Relaxed crystal structures

Eu2H2S (P-3m1), relaxed in r2SCAN:
{"group": "P-3m1", "cell": {"a": 4.059, "c": 6.633}, "sites": [["Eu", "2d", "1/3", "2/3", 0.2612], ["H", "2d", "1/3", "2/3", 0.6229], ["S", "1a", 0, 0, 0]]}

Eu(OH)2 (P-3m1), relaxed in r2SCAN:
{"group": "P-3m1", "cell": {"a": 3.843, "c": 4.944}, "sites": [["Eu", "1a", 0, 0, 0], ["O", "2d", "1/3", "2/3", 0.239], ["H", "2d", "1/3", "2/3", 0.4342]]}

Eu2IrH5 (I4mm), relaxed in r2SCAN:
{"group": "I4mm", "cell": {"a": 5.226, "c": 7.704}, "sites": [["Eu", "4b", 0, 0.5, 0.25], ["Ir", "2a", 0, 0, 0.0048], ["H", "8c", 0.2278, 0.2278, -0.0045], ["H", "2a", 0, 0, 0.2366]]}

Eu2ReH7 (Fmm2), relaxed in r2SCAN:
{"group": "Fmm2", "cell": {"a": 8.053, "b": 7.662, "c": 7.56}, "sites": [["Eu", "8b", 0.25, 0.25, 0.25], ["Re", "4a", 0, 0, -0.0013], ["H", "4a", 0, 0, 0.2336], ["H", "8c", 0, 0.2226, 0.0498], ["H", "8c", 0, 0.116, -0.1909], ["H", "8d", 0.2216, 0, -0.0007]]}

NaEu2ReH6 (Fm-3m), relaxed in r2SCAN:
{"group": "Fm-3m", "cell": {"a": 7.76}, "sites": [["Eu", "8c", 0.25, 0.25, 0.25], ["Re", "4a", 0, 0, 0], ["Na", "4b", 0.5, 0.5, 0.5], ["H", "24e", 0.2291, 0, 0]]}

Eu2OsH6 (P63mc), relaxed in r2SCAN:
{"group": "P6_3mc", "cell": {"a": 5.186, "c": 8.74}, "sites": [["Eu", "2b", "1/3", "2/3", 0.88], ["Eu", "2a", 0, 0, 0.6165], ["Os", "2b", "1/3", "2/3", 0.2524], ["H", "6c", 0.1731, 0.8269, 0.3664], ["H", "6c", 0.4894, 0.5106, 0.1409]]}

Eu2OsH6 (I4/mmm), relaxed in r2SCAN:
{"group": "I4/mmm", "cell": {"a": 5.47, "c": 8.079}, "sites": [["Eu", "4d", 0, 0.5, 0.25], ["Os", "2a", 0, 0, 0], ["H", "8i", 0.3069, 0, 0], ["H", "4e", 0, 0, 0.216]]}
